BaHfMoO6 (F-43m)

The formula and the starting structure were drawn at random, so another structure may well be more stable.

Method
Structure relaxed by PBE in the program VASP. Also run on that structure: the hybrid PBE0@PBE (GPAW) and r2SCAN (GPAW). Relaxed separately: the machine-learned potential PET-MAD-S 1.6.

Computing times, on virtual CPUs of a shared server
Method | k-points | One run
PBE (VASP) | 5×5×5 | not given
r2SCAN (GPAW) | 5×5×5 | 5.6 min on 2 CPUs
PBE0@PBE (GPAW) | 3×3×3 | 3.6 min on 2 CPUs
PET-MAD-S 1.6 | n/a | under 1 s on 1 CPU
One run is the wall time to compute the 9-atom cell from scratch, at fixed geometry with those k-points, plus any analysis of its bands, orbitals and charges, which differs between methods.

Structure
The crystal is cubic (F-43m). Its primitive cell in extended XYZ format, in Å:
9
Lattice="0 4.0332 4.0332 4.0332 0 4.0332 4.0332 4.0332 0" pbc="T T T"
O 1.938 4.033 4.033
O 4.033 6.129 4.033
O 4.033 4.033 1.938
O 4.033 1.938 4.033
O 4.033 4.033 6.129
O 6.129 4.033 4.033
Mo 0 0 0
Ba 6.05 6.05 6.05
Hf 4.033 4.033 4.033

Properties
Band gap (eV): PBE gives 1.37, PBE0@PBE gives 3.78, r2SCAN gives 1.65
Formation energy (eV/atom): PBE gives −2.725
Volume per atom (Å³): PBE gives 14.58, PET-MAD-S 1.6 gives 14.30
Bulk modulus (GPa): PET-MAD-S 1.6 gives 183
Mean electronic permittivity: PBE gives 6.19
Highest TO phonon at Γ (cm⁻¹): PBE gives 852, PET-MAD-S 1.6 gives 881

In PBE the gap is nearly direct; the valence edge is mainly O p; the conduction edge is mainly Mo d.

Stability
At 0 K, PBE finds no imaginary vibration at the zone centre.